Relaxed structures from a DFT study of N on Ge's site in GeSi3 (P-4m2)

They can include metastable forms and reference structures, such as a clean host or a free molecule. Learned potentials proposed many of the starting structures, and made any amorphous part.

A periodic cell (Ge11NSi36, charge -1), relaxed in HSE06:
48
Lattice="-3.8855 -7.7711 -5.4926 3.8855 -7.7711 5.4926 -7.7711 3.8855 5.4926" pbc="T T T"
Si -2.066 -5.755 -2.717
Si -5.797 -5.705 -2.709
Si -1.93 -11.571 -1.431
Si -5.831 -7.693 -1.428
Si -1.967 -7.724 -1.397
Si -1.95 -3.865 -1.363
Si -5.96 -3.818 -1.333
Ge -3.856 -11.628 0.018
Ge -3.918 -7.781 0.043
Ge -0.003 -7.73 0.029
Ge -3.936 -3.851 0.023
Ge 0.006 -3.837 0.042
Ge -0.01 -11.642 0.076
Ge -7.974 -3.85 0.052
Si 0.02 -1.665 1.03
Si -0.068 -13.677 1.373
Si 0.018 -9.67 1.436
Si -7.772 -5.811 1.407
Si -3.875 -5.812 1.42
Si -3.893 -1.92 1.428
Si -3.933 -9.729 1.491
Si 0.071 -5.816 1.483
Si -7.861 -1.913 1.461
Si -9.782 -5.721 2.642
Si -1.855 -1.803 2.618
Si -5.861 -1.957 2.747
Si -1.938 -9.67 2.786
Si -5.824 -5.847 2.767
Si -1.91 -5.776 2.769
Si -5.93 -9.794 2.865
Si -1.868 -3.771 4.027
Si -5.842 -7.791 4.128
Si -1.822 -7.725 4.119
Si -5.827 -3.893 4.101
Si -5.861 -0.019 4.079
Si -6.173 -11.819 4.219
Si 2.325 -7.884 4.248
N -7.75 3.274 5.023
Ge -3.838 -7.782 5.485
Ge 0.2 -7.755 5.527
Ge -3.84 -3.851 5.46
Ge -3.897 0.02 5.48
Si -3.866 -5.831 6.854
Si 0.043 -5.801 6.926
Si -3.887 -1.92 6.888
Si -1.946 -5.852 8.221
Si -5.784 -5.811 8.258
Si -5.725 -1.974 8.368

A periodic cell (Ge11NSi36, charge +1), relaxed in DD-RSH-CAM:
48
Lattice="-3.8855 -7.7711 -5.4926 3.8855 -7.7711 5.4926 -7.7711 3.8855 5.4926" pbc="T T T"
Si -5.801 -5.901 -2.836
Si -1.951 -11.599 -1.451
Si -5.862 -3.93 -1.48
Si -2.003 -3.947 -1.485
Si -5.85 -7.769 -1.41
Si -1.955 -7.788 -1.386
Ge -3.867 -11.651 0.007
Ge -3.922 -7.806 0.031
Ge 0.012 -7.775 0.025
Ge -7.865 -3.912 -0.022
Ge -3.929 -3.901 -0.023
Ge -0.037 -3.824 -0.036
Si -0.015 -13.898 1.155
Si -0.015 -1.646 1.161
Si -7.763 -5.825 1.401
Si -3.875 -5.836 1.393
Si -7.751 -1.97 1.379
Si -3.895 -1.956 1.394
Si -3.918 -9.755 1.467
Si 0.037 -9.734 1.462
Si 0.043 -5.808 1.455
Si -9.752 -2.048 2.645
Si -9.751 -5.752 2.658
Si -5.813 -5.822 2.74
Si -1.925 -5.815 2.742
Si -5.831 -1.96 2.747
Si -1.911 -1.864 2.657
Si -5.905 -9.751 2.835
Si -1.938 -9.714 2.76
Si -1.879 -3.838 4.023
Si -5.783 -7.761 4.075
Si -1.851 -7.759 4.083
Si -5.822 -3.893 4.09
Si -5.853 -0.013 4.072
Si -6.144 -11.657 4.305
Si 2.223 -7.756 4.32
Ge -7.742 -7.831 5.461
Ge -3.83 -7.774 5.496
N 3.873 -7.767 5.492
Ge -3.847 -3.857 5.458
Ge -3.912 0.008 5.492
Ge 0.088 -7.74 5.565
Si -3.875 -5.811 6.873
Si -3.882 -1.936 6.89
Si -0.052 -5.782 6.96
Si -5.751 -5.792 8.323
Si -2.031 -5.788 8.325
Si -5.749 -1.96 8.326

A periodic cell (Ge11NSi36, net moment 1 μB), relaxed in DD-RSH-CAM:
48
Lattice="-3.8855 -7.7711 -5.4926 3.8855 -7.7711 5.4926 -7.7711 3.8855 5.4926" pbc="T T T"
Si -5.86 -5.754 -2.7
Si -1.982 -5.806 -2.713
Si -1.956 -11.581 -1.461
Si -1.966 -7.766 -1.389
Si -5.836 -7.732 -1.42
Si -1.96 -3.877 -1.38
Si -5.948 -3.832 -1.352
Ge -3.863 -11.629 0.014
Ge -3.922 -7.796 0.046
Ge 0.007 -7.733 0.025
Ge -7.967 -3.875 0.036
Ge -3.937 -3.869 0.017
Ge 0.003 -3.855 0.035
Si 0.008 -1.674 1.037
Si -7.767 -5.823 1.406
Si -3.868 -5.823 1.414
Si -7.812 -1.93 1.431
Si -3.892 -1.932 1.423
Si -0.046 -13.438 1.485
Si -3.935 -9.741 1.499
Si 0.016 -9.663 1.455
Si 0.068 -5.821 1.487
Si -9.778 -5.735 2.629
Si -1.862 -1.822 2.616
Si -5.816 -5.844 2.748
Si -5.846 -1.97 2.747
Si -1.945 -9.68 2.785
Si -1.912 -5.784 2.762
Si -5.932 -9.799 2.863
Si -1.869 -3.785 4.017
Si -5.803 -7.787 4.09
Si -1.826 -7.729 4.106
Si -5.82 -3.903 4.092
Si -5.863 -0.026 4.066
Si -6.191 -11.793 4.246
Si 2.317 -7.875 4.266
N -7.763 3.414 5.138
Ge -3.829 -7.776 5.488
Ge 0.18 -7.766 5.526
Ge -7.767 -7.686 5.478
Ge -3.839 -3.852 5.456
Ge -3.909 0.01 5.479
Si -3.867 -5.823 6.859
Si 0.001 -5.805 6.914
Si -3.884 -1.927 6.889
Si -1.968 -5.839 8.247
Si -5.778 -5.809 8.268
Si -5.723 -1.99 8.36

A periodic cell (Ge11NSi36, charge -1), relaxed in DD-RSH-CAM:
48
Lattice="-3.8855 -7.7711 -5.4926 3.8855 -7.7711 5.4926 -7.7711 3.8855 5.4926" pbc="T T T"
Si -2.069 -5.758 -2.719
Si -5.798 -5.707 -2.711
Si -1.931 -11.569 -1.439
Si -5.832 -7.694 -1.433
Si -1.966 -7.726 -1.402
Si -1.953 -3.865 -1.37
Si -5.962 -3.818 -1.339
Ge -3.856 -11.628 0.018
Ge -3.918 -7.784 0.043
Ge -0.002 -7.73 0.032
Ge -3.937 -3.852 0.024
Ge 0.003 -3.834 0.042
Ge -0.011 -11.647 0.073
Ge -7.977 -3.85 0.052
Si 0.02 -1.657 1.028
Si -0.071 -13.685 1.369
Si 0.021 -9.673 1.442
Si -7.773 -5.812 1.413
Si -3.875 -5.813 1.424
Si -3.892 -1.92 1.434
Si -3.934 -9.73 1.499
Si 0.072 -5.814 1.489
Si -7.861 -1.913 1.466
Si -9.787 -5.721 2.639
Si -1.849 -1.801 2.614
Si -5.861 -1.958 2.747
Si -1.936 -9.669 2.787
Si -5.824 -5.848 2.767
Si -1.91 -5.774 2.77
Si -5.931 -9.798 2.868
Si -1.867 -3.767 4.02
Si -5.84 -7.793 4.121
Si -1.817 -7.723 4.114
Si -5.826 -3.894 4.097
Si -5.863 -0.019 4.074
Si -6.176 -11.816 4.22
Si 2.331 -7.879 4.25
N -7.749 3.28 5.025
Ge -3.835 -7.783 5.484
Ge 0.205 -7.756 5.527
Ge -3.838 -3.852 5.46
Ge -3.899 0.019 5.48
Si -3.866 -5.832 6.858
Si 0.039 -5.801 6.93
Si -3.888 -1.92 6.894
Si -1.947 -5.848 8.225
Si -5.782 -5.806 8.261
Si -5.725 -1.976 8.372
